Relaxed structures: Pm-3m HoHg(110) on Fm-3m TaN(100)

3 cells of HoHg(110) on 6 of TaN(100), with [1-11] along [011]; the film is strained by +3.8% and −2.1% in the plane and −0.8% along its normal. The learned potential PET-MAD placed the film on the substrate, for up to three pairs of terminations. DFT then relaxed up to 6 Å on each side of the interface, with the rest of the substrate held and the rest of the film rigid, and the same atoms of each slab alone.

The interface (15 Hg, 15 Ho, 36 N and 36 Ta atoms), relaxed in r2SCAN+rVV10:
102
Lattice="6.2063 0 0 0 9.3095 0 0 0 38.4" pbc="T T F"
N 2.826 3.003 7.024
N 5.929 3.003 7.024
N 2.826 6.106 7.024
N 5.929 6.106 7.024
N 2.826 9.209 7.024
N 5.929 9.209 7.024
Ta 1.272 1.448 7.386
Ta 4.376 1.448 7.386
Ta 1.272 4.551 7.386
Ta 4.376 4.551 7.386
Ta 1.272 7.654 7.386
Ta 4.376 7.654 7.386
Ta 2.865 3.025 9.311
Ta 5.969 3.025 9.311
Ta 2.865 6.128 9.311
Ta 5.969 6.128 9.311
Ta 2.865 9.231 9.311
Ta 5.969 9.231 9.311
N 1.314 1.476 9.562
N 4.418 1.476 9.562
N 1.314 4.58 9.562
N 4.418 4.58 9.562
N 1.314 7.683 9.562
N 4.418 7.683 9.562
N 2.802 3.01 11.566
N 5.905 3.01 11.566
N 2.802 6.114 11.566
N 5.905 6.114 11.566
N 2.802 9.217 11.566
N 5.905 9.217 11.566
Ta 1.259 1.462 11.777
Ta 4.362 1.462 11.777
Ta 1.259 4.565 11.777
Ta 4.362 4.565 11.777
Ta 1.259 7.668 11.777
Ta 4.362 7.668 11.777
Ta 2.956 3.05 13.759
Ta 6.066 2.955 13.762
Ta 3.031 6.056 13.763
Ta 5.856 6.097 13.806
Ta 2.777 9.178 13.842
Ta 6.148 9.206 13.777
N 4.458 1.375 13.92
N 1.351 7.472 13.902
N 1.347 4.585 14.007
N 4.459 7.77 14.021
N 1.425 1.533 14.073
N 4.519 4.456 14.053
N 2.949 3.038 16.032
N 5.912 3.088 16.017
N 2.861 6.048 15.99
N 5.997 6.172 16.043
N 6.084 9.103 15.989
N 2.872 0.051 16.088
Ta 4.611 1.416 16.092
Ta 1.48 7.677 16.06
Ta 1.256 1.54 16.288
Ta 1.295 4.524 16.298
Ta 4.423 4.664 16.3
Ta 4.391 7.701 16.27
N 1.331 7.687 18.144
N 4.437 1.586 18.204
Ta 2.798 2.836 18.227
Ta 5.873 0.052 18.251
Ta 6.202 5.919 18.321
Ta 3.033 6.347 18.259
Ta 3.007 9.128 18.335
Ta 6.093 3.196 18.382
N 4.375 4.53 18.434
N 1.315 1.367 18.505
N 1.647 4.598 18.499
N 4.694 7.629 18.483
Ho 3.102 4.51 20.663
Ho 5.041 7.643 20.814
Ho 1.145 1.343 20.867
Hg 4.193 1.326 20.938
Hg 2.062 7.503 20.991
Hg 6.171 4.511 21.123
Hg 4.109 5.957 23.346
Ho 5.11 2.912 23.438
Hg 1.996 3.071 23.428
Ho 1.012 6.072 23.477
Ho 3.084 9.13 23.466
Hg 6.176 9.147 23.473
Ho 1.015 1.392 25.978
Hg 4.118 1.392 25.978
Ho 3.084 4.495 25.978
Hg 6.187 4.495 25.978
Hg 2.05 7.598 25.978
Ho 5.153 7.598 25.978
Hg 2.053 2.943 28.613
Ho 5.156 2.944 28.586
Ho 1.018 6.048 28.586
Hg 4.122 6.046 28.613
Hg 6.191 9.149 28.613
Ho 3.087 9.151 28.586
Ho 1.016 1.392 31.194
Hg 4.119 1.394 31.205
Ho 3.085 4.495 31.194
Hg 6.188 4.497 31.205
Hg 2.05 7.6 31.205
Ho 5.154 7.599 31.194

The strained slab of Pm-3m HoHg(110) alone (15 Hg and 15 Ho atoms), relaxed in r2SCAN+rVV10:
30
Lattice="6.2063 0 0 0 9.3095 0 0 0 24" pbc="T T F"
Ho 1.363 1.499 6.918
Ho 3.432 4.601 6.918
Ho 5.501 7.704 6.918
Hg 4.466 1.496 6.992
Hg 0.329 4.6 6.992
Hg 2.398 7.704 6.992
Hg 2.396 3.049 9.399
Hg 4.467 6.152 9.399
Hg 0.328 9.255 9.399
Ho 5.499 3.049 9.476
Ho 1.363 6.152 9.476
Ho 3.431 9.255 9.476
Ho 1.362 1.497 11.998
Hg 4.465 1.497 11.998
Hg 0.327 4.601 11.998
Ho 3.43 4.601 11.998
Hg 2.396 7.704 11.998
Ho 5.499 7.704 11.998
Hg 2.4 3.048 14.633
Ho 5.502 3.05 14.606
Ho 1.365 6.153 14.606
Hg 4.469 6.152 14.633
Hg 0.331 9.255 14.633
Ho 3.434 9.257 14.606
Ho 1.363 1.498 17.214
Hg 4.465 1.5 17.224
Hg 0.328 4.603 17.224
Ho 3.432 4.601 17.214
Hg 2.397 7.706 17.224
Ho 5.5 7.705 17.214
